Relaxed surfaces of Sr3Nb2O7 (I4/mmm)

Miller indices refer to the conventional cell with roughly a = 4.0 Å, c = 20.7 Å. A slab's termination, or an adsorbate's site, needn't be the most stable one. Unless it was free, the lattice is the bulk crystal's, which may come from another functional.

A (001) slab with Nb2SrO7 beyond the crystal's formula (Nb8O28Sr10), relaxed in r2SCAN+rVV10:
46
Lattice="4.0101 0 0 0 8.0202 0 0 0 33.9257" pbc="T T F"
O 0 4.469 7.927
Sr 2.005 6.013 7.939
O 0 7.557 7.924
Nb 0 0.015 9.69
Nb 0 3.994 9.694
O 0 2.004 9.827
O 2.005 4.071 9.928
O 2.005 7.957 9.925
O 0 6.015 10.197
Sr 2.005 2.005 11.62
Sr 2.005 6.013 11.766
O 0 0.171 11.878
O 0 3.839 11.884
O 0 6.014 13.733
Nb 0 0.008 13.828
Nb 0 4.001 13.837
O 2.005 -0.001 13.852
O 2.005 4.01 13.865
O 0 2.005 14.012
Sr 2.005 1.99 15.621
Sr 2.005 6.027 15.635
O 0 4.112 15.877
O 0 7.918 15.857
O 2.005 1.903 18.049
O 2.005 6.117 18.068
Sr 0 4.025 18.304
Sr 0 8.009 18.291
O 2.005 4.01 19.914
O 0 2.005 20.06
Nb 2.005 2.015 20.088
O 0 6.016 20.073
Nb 2.005 6.007 20.098
O 2.005 0.002 20.193
O 2.005 2.177 22.041
O 2.005 5.844 22.047
Sr 0 0.003 22.16
Sr 0 4.01 22.306
O 2.005 0.001 23.728
O 0 1.944 23.998
O 0 6.078 24
O 2.005 4.011 24.098
Nb 2.005 2.021 24.231
Nb 2.005 6 24.235
Sr 0 0.003 25.987
O 2.005 1.546 25.999
O 2.005 6.478 26.001

A (001) slab with O2 beyond the crystal's formula (Nb4O16Sr6), relaxed in r2SCAN+rVV10:
26
Lattice="4.0101 0 0 0 8.0202 0 0 0 25.7485" pbc="T T F"
Sr 2.005 6.019 7.83
O 0 4.484 7.869
O 0 7.554 7.873
Nb 0 3.981 9.644
Nb 0 0.026 9.651
O 0 2.006 9.669
O 2.005 4.09 9.782
O 2.005 7.938 9.791
O 0 6.015 10.048
Sr 2.005 2.023 11.57
Sr 2.005 5.991 11.595
O 0 0.132 11.739
O 0 3.889 11.733
O 2.005 2.126 14.016
O 2.005 5.883 14.009
Sr 0 0.024 14.153
Sr 0 3.992 14.179
O 2.005 0 15.701
O 0 1.926 15.966
O 0 6.097 15.958
Nb 2.005 2.035 16.105
O 2.005 4.009 16.08
Nb 2.005 5.99 16.097
O 2.005 1.532 17.88
O 2.005 6.482 17.875
Sr 0 8.016 17.918

A (001) slab with SrO beyond the crystal's formula (Nb2O8Sr4), relaxed in r2SCAN+rVV10:
14
Lattice="4.0101 0 0 0 4.0101 0 0 0 25.7485" pbc="T T F"
O 0 0 7.727
Sr 2.005 2.005 7.851
Nb 0 0 9.703
O 2.005 0 9.719
O 0 2.005 9.719
Sr 2.005 2.005 11.562
O 0 0 11.776
O 2.005 2.005 13.972
Sr 0 0 14.187
O 2.005 0 16.029
O 0 2.005 16.029
Nb 2.005 2.005 16.046
Sr 0 0 17.898
O 2.005 2.005 18.022
